Relaxed structures: amorphous Ta68Zr17Hf15 oxide

A learned potential made each cell by melting and quenching, and DFT then relaxed it at 0 K.

A cell of the glass, with its volume free (Hf5O70Ta20Zr5), relaxed in r2SCAN+rVV10:
100
Lattice="10.9511 0 0 0 10.9511 0 0 0 10.9511" pbc="T T T"
O 5.523 9.098 0.238
O 5.769 5.745 0.347
O 8.848 4.039 0.487
O 1.319 10.122 0.526
O 7.891 1.679 0.563
O 10.572 7.38 0.663
O 9.467 10.566 0.765
O 0.654 4.859 0.857
O 4.677 0.579 1.198
Ta 1.676 8.206 1.154
Zr 4.243 2.441 1.374
Zr 7.039 4.664 1.388
O 7.633 7.274 1.549
Hf 9.294 8.553 1.715
O 2.246 2.955 1.77
O 3.17 9.131 1.851
Ta 4.937 9.787 1.898
Ta 8.352 0.621 2.048
O 5.913 3.193 1.969
O 2.311 6.577 1.962
O 6.956 10.418 2.224
O 0.304 8.801 2.571
Ta 1.238 5.18 2.738
O 5.407 8.113 2.774
O 0.183 3.508 2.888
O 6.525 5.417 3.229
O 0.939 0.636 3.274
O 8.523 2.095 3.3
O 9.403 10.327 3.287
O 3.687 2.03 3.443
Ta 6.812 7.191 3.492
Ta 1.585 2.393 3.6
O 0.274 6.368 3.689
O 8.709 7.691 3.689
O 4.714 10.533 3.892
O 9.099 4.863 3.975
Ta 0.179 10.031 4.149
O 2.23 4.327 4.192
O 2.008 9.377 4.658
Ta 9.038 3.16 4.756
Ta 4.261 0.934 5.006
O 10.93 2.618 5.078
Zr 9.731 6.48 5.129
O 3.071 6.718 5.303
O 6.251 7.538 5.289
O 10.751 8.367 5.343
O 2.342 1.676 5.367
O 7.301 3.762 5.462
O 4.444 4.105 5.721
Ta 1.665 7.906 5.777
O 0.073 0.043 5.874
O 5.807 1.688 5.869
O 8.608 1.55 6.056
O 6.823 10.288 6.067
Ta 2.873 5.022 6.187
O 0.804 5.987 6.332
O 9.39 4.811 6.489
O 8.4 7.267 6.503
Ta 0.815 1.595 6.65
Ta 5.984 3.522 6.723
O 3.865 0.242 6.761
Ta 6.706 8.549 6.832
O 1.633 3.668 6.893
Ta 7.503 0.698 7.278
O 4.962 8.681 7.446
O 2.04 8.422 7.474
O 10.556 2.59 7.69
Ta 10.942 4.522 7.653
O 6.328 5.038 7.899
O 3.438 5.479 7.911
O 7.194 2.577 7.999
O 8.262 9.878 7.983
O 1.871 1.028 8.118
Hf 8.221 6.007 8.11
O 4.525 2.866 8.205
O 5.856 0.451 8.547
Ta 4.083 0.992 8.495
O 10.237 6.276 8.536
O 7.063 7.645 8.549
Zr 3.505 8.326 8.875
O 9.154 4.139 8.967
O 8.611 1.04 9.168
O 0.005 10.196 9.175
O 0.791 4.52 9.401
O 3.295 10.291 9.433
Hf 4.829 4.933 9.505
O 4.799 6.967 9.558
Ta 9.18 10.208 9.668
Ta 8.066 2.843 9.926
Ta 1.501 0.272 10.047
O 8.17 6.157 10.167
O 3.039 1.671 10.287
O 6.406 3.586 10.268
O 2.159 7.791 10.353
Zr 10.126 5.592 10.535
O 0.48 1.769 10.579
Hf 6.607 7.519 10.584
O 8.394 8.758 10.582
Hf 1.689 3.376 10.78
O 3.613 4.065 10.817

A cell of the glass, with its volume free (Hf4O68Ta20Zr5), relaxed in r2SCAN+rVV10:
97
Lattice="10.8189 0 0 0 10.8189 0 0 0 10.8189" pbc="T T T"
O 10.551 9.713 0.237
O 5.999 1.548 0.332
O 6.575 4.745 0.254
O 10.797 6.973 0.284
O 2.258 4.774 0.453
Ta 4.273 8.378 0.592
Ta 0.439 4.941 0.656
O 8.359 3.011 0.798
O 2.273 8.359 0.794
O 3.95 10.418 0.959
O 3.174 2.035 1.203
O 9.161 5.362 1.197
Ta 7.574 1.27 1.265
O 6.001 8.472 1.317
O 8.858 8.727 1.638
O 4.45 4.575 1.72
O 1.163 0.094 1.813
O 0.534 3.432 1.945
O 9.412 1.055 2.299
Hf 7.634 4.377 2.3
Ta 9.631 6.972 2.251
Ta 10.304 10.137 2.255
Ta 2.991 0.406 2.4
Zr 2.596 3.594 2.438
O 0.574 6.025 2.377
O 6.95 10.634 2.358
O 7.641 6.806 2.628
O 4.091 7.345 2.62
Ta 7.193 8.799 2.745
O 6.888 2.466 2.761
O 0.192 8.422 2.794
Zr 1.993 7.448 3.14
O 2.626 5.483 3.439
O 4.487 0.993 3.48
O 9.109 3.851 3.549
Ta 4.553 5.634 3.516
O 1.938 1.824 3.615
Zr 10.565 2.298 3.629
O 6.236 4.671 3.728
O 2.672 9.805 3.699
O 8.85 9.64 3.897
O 3.954 3.668 4.032
O 9.601 6.397 4.094
O 0.139 0.067 4.191
Zr 5.54 2.491 4.261
O 6.096 8.623 4.338
O 0.424 3.811 4.862
O 1.598 7.453 5.021
O 9.147 1.637 5.204
Hf 2.103 0.205 5.274
Ta 9.779 4.916 5.264
O 4.724 6.243 5.287
Ta 9.466 10.478 5.579
O 8.103 4.253 5.948
O 6.473 2.06 6.018
O 3.488 1.415 6.071
O 7.656 10.064 6.111
Ta 6.265 8.804 6.188
O 10.296 9.001 6.398
O 0.641 0.878 6.508
O 10.147 6.258 6.623
O 2.438 9.511 6.601
O 7.496 7.449 6.726
Ta 8.118 2.521 6.785
O 4.554 3.984 6.757
Zr 1.218 7.785 6.929
O 5.122 10.166 6.917
O 10.052 3.392 7.159
Ta 4.29 5.919 7.153
O 2.495 6.094 7.291
O 4.825 7.807 7.314
O 9.131 0.78 7.603
Ta 3.935 2.44 7.588
Ta 0.39 2.153 7.893
Ta 9.009 7.287 7.922
O 2.082 2.898 8.024
Ta 3.766 9.55 8.136
O 5.23 1.544 8.535
O 7.753 3.058 8.567
O 0.051 7.348 8.662
O 5.125 5.465 8.803
O 2.426 8.234 8.843
O 8.701 8.984 8.756
O 0.464 9.807 8.815
O 3.085 0.328 8.906
O 8.301 6.069 9.078
Ta 9.617 10.613 9.307
O 10.681 1.48 9.546
O 4.776 9.162 9.736
O 3.998 3.246 9.791
O 10.402 4.245 9.942
Hf 8.372 4.267 9.986
Ta 0.897 8.403 10.157
Hf 4.256 1.268 10.386
Ta 4.719 4.828 10.598
O 8.37 0.268 10.666
O 4.18 6.65 10.775

A cell of the glass, with its volume free (Hf5O70Ta20Zr5), relaxed in r2SCAN+rVV10:
100
Lattice="11.1082 0 0 0 11.1082 0 0 0 11.1082" pbc="T T T"
O 0.161 7.079 0.116
O 7.548 1.023 0.243
O 0.815 1.819 0.348
O 2.978 11.078 0.352
O 4.131 8.265 0.489
O 7.296 3.995 0.652
O 0.546 4.618 0.683
O 7.027 8.975 0.718
O 0.617 9.446 0.735
Ta 2.508 9.396 0.871
O 9.648 10.948 0.927
O 9.474 2.828 1.294
Ta 7.498 2.312 1.498
O 6.281 6.419 1.535
Ta 5.645 8.169 1.662
Ta 0.136 2.843 1.755
O 5.646 2.024 1.91
Zr 10.936 6.209 2.087
Ta 10.273 9.922 2.323
O 10.122 8.087 2.378
O 2.86 8.91 2.661
O 2.054 2.574 2.831
O 0.252 4.362 3.081
O 1.596 6.538 3.071
O 5.787 9.426 3.126
Zr 4.136 1.99 3.167
O 9.351 5.774 3.225
O 0.702 10.446 3.201
O 8.031 2.063 3.332
O 10.687 1.726 3.379
O 4.077 4.121 3.417
O 4.798 7.202 3.436
O 3.179 0.417 3.786
O 9.041 10.508 3.769
Zr 1.972 4.437 4.054
O 6.999 5.22 4.083
Ta 2.771 7.695 4.177
Hf 1.341 0.879 4.347
Ta 5.196 5.389 4.34
O 7.645 7.935 4.332
Ta 9.092 1.083 4.544
Ta 8.61 6.422 4.806
Ta 5.863 8.55 4.841
O 5.14 1.911 4.941
O 3.262 5.992 4.939
O 1.689 2.75 5.353
O 3.957 8.903 5.378
O 1.53 8.179 5.477
O 0.982 5.134 5.731
O 10.128 7.08 5.709
O 10.605 0.927 5.792
O 7.702 1.273 5.849
O 5.68 6.79 5.831
O 5.282 4.253 5.918
O 1.581 10.841 6.049
O 6.529 9.773 6.064
Ta 6.099 2.172 6.498
O 7.973 5.892 6.58
O 7.418 3.54 6.943
Zr 0.64 6.871 6.91
Ta 0.947 3.535 6.979
O 10.157 3.502 6.979
Hf 2.687 9.435 7.082
Ta 6.301 5.261 7.259
Ta 0.153 0.092 7.53
O 5.683 0.662 7.59
O 2.736 3.75 7.681
O 2.556 7.51 7.769
O 0.601 9.229 7.847
Ta 6.193 9.944 7.947
O 9.486 10.924 7.937
O 0.754 5.135 8.126
O 0.833 1.853 8.19
O 5.337 3.254 8.179
O 4.698 5.853 8.214
O 7.25 8.275 8.175
O 4.542 9.109 8.285
Hf 8.855 3.719 8.453
O 2.493 10.906 8.457
O 10.985 7.173 8.873
O 7.206 5.001 9.029
Ta 3.898 4.018 9.14
O 8.919 2.041 9.327
Hf 3.79 7.265 9.406
O 7.153 10.336 9.552
O 0.179 10.872 9.695
O 9.986 4.683 9.773
O 2.558 5.65 9.893
Ta 0.212 8.815 9.875
Hf 1.961 1.04 9.971
Zr 8.998 0.229 10.087
O 3.209 2.575 10.084
Ta 0.493 5.56 10.053
O 5.846 7.291 10.104
Ta 7.616 8.275 10.061
O 9.421 9.073 10.1
O 2.191 8.546 10.172
O 4.91 4.83 10.645
O 8.275 6.68 10.763
Ta 6.645 5.507 10.918

A cell of the glass, with its volume free (Hf5O70Ta20Zr5), relaxed in r2SCAN+rVV10:
100
Lattice="10.9524 0 0 0 10.9524 0 0 0 10.9524" pbc="T T T"
O 6.214 7.959 0.04
O 10.472 3.991 0.229
Hf 10.843 6.112 0.259
O 4.481 10.28 0.276
Zr 5.63 3.879 0.421
O 1.961 2.485 0.591
Ta 6.041 0.4 0.668
O 7.886 1.267 0.927
O 8.922 6.038 1.037
O 10.405 1.631 1.231
O 0.113 9.967 1.291
Hf 4.783 8.477 1.436
O 4.57 6.493 1.517
Ta 0.591 3.176 1.668
Hf 9.28 0.069 1.84
O 1.274 4.984 1.818
O 0.374 7.361 1.834
O 6.736 4.463 2.011
O 6.563 9.701 2.05
Zr 3.275 5.226 2.135
O 2.829 8.851 2.087
O 4.157 3.432 2.27
O 5.653 1.153 2.484
Ta 8.221 5.332 2.609
O 9.641 3.962 2.7
Ta 1.109 8.826 2.679
O 2.879 0.935 3.108
O 9.004 9.478 3.117
O 7.692 7.038 3.333
O 0.683 2.59 3.507
O 5.22 8.228 3.529
O 9.235 1.118 3.61
Ta 4.442 1.974 3.588
O 0.525 10.544 3.746
Ta 7.206 8.841 3.764
O 3.627 5.917 4.007
O 1.345 8.13 4.424
Hf 9.662 2.992 4.492
O 5.491 3.361 4.454
Ta 1.627 1.034 4.555
O 8.035 4.55 4.562
O 7.307 10.56 4.762
Ta 4.673 7.067 5.031
Hf 9.665 10.48 4.981
O 4.999 0.792 5.199
O 2.914 2.48 5.189
O 10.734 4.487 5.429
O 8.828 8.601 5.351
O 10.844 1.465 5.634
O 7.914 2.369 5.605
O 6.424 8.077 5.613
O 2.544 0.013 5.839
Ta 6.609 3.993 5.792
O 5.661 5.645 5.92
O 3.423 7.909 6.041
Ta 6.767 0.891 6.103
O 0.138 9.711 6.229
Ta 1.461 8.436 6.355
O 8.912 0.33 6.776
O 8.921 6.108 6.754
Ta 7.968 7.678 6.762
Zr 3.633 1.576 6.878
O 5.643 2.437 6.867
O 0.531 6.94 6.887
Ta 10.701 5.116 7.157
O 10.046 3.263 7.572
O 7.346 4.172 7.642
O 6.624 10.819 7.629
Ta 10.509 1.44 7.684
O 1.499 1.474 7.684
O 1.447 4.662 7.82
O 8.543 8.799 8.133
O 2.173 8.967 8.135
O 6.908 6.845 8.326
O 4.032 6.072 8.502
O 5.013 8.815 8.454
O 10.426 10.533 8.625
O 3.745 0.433 8.661
O 3.292 2.998 8.706
Ta 8.229 10.574 8.807
O 8.678 1.503 8.902
Ta 7.797 5.177 9.074
Ta 2.833 4.863 9.188
O 9.674 5.519 9.169
Ta 3.496 9.582 9.311
Ta 5.327 7.238 9.549
O 0.103 1.863 9.634
Zr 2.131 1.581 9.721
O 6.104 5.453 10.12
O 6.838 10.558 10.086
O 1.576 5.777 10.201
O 10.826 7.914 10.164
Ta 0.046 9.711 10.287
O 1.85 10.503 10.26
O 7.712 3.727 10.388
O 3.685 7.99 10.467
Zr 9.247 2.409 10.643
O 9.188 10.317 10.697
O 5.388 1.978 10.843
O 3.763 4.524 10.911
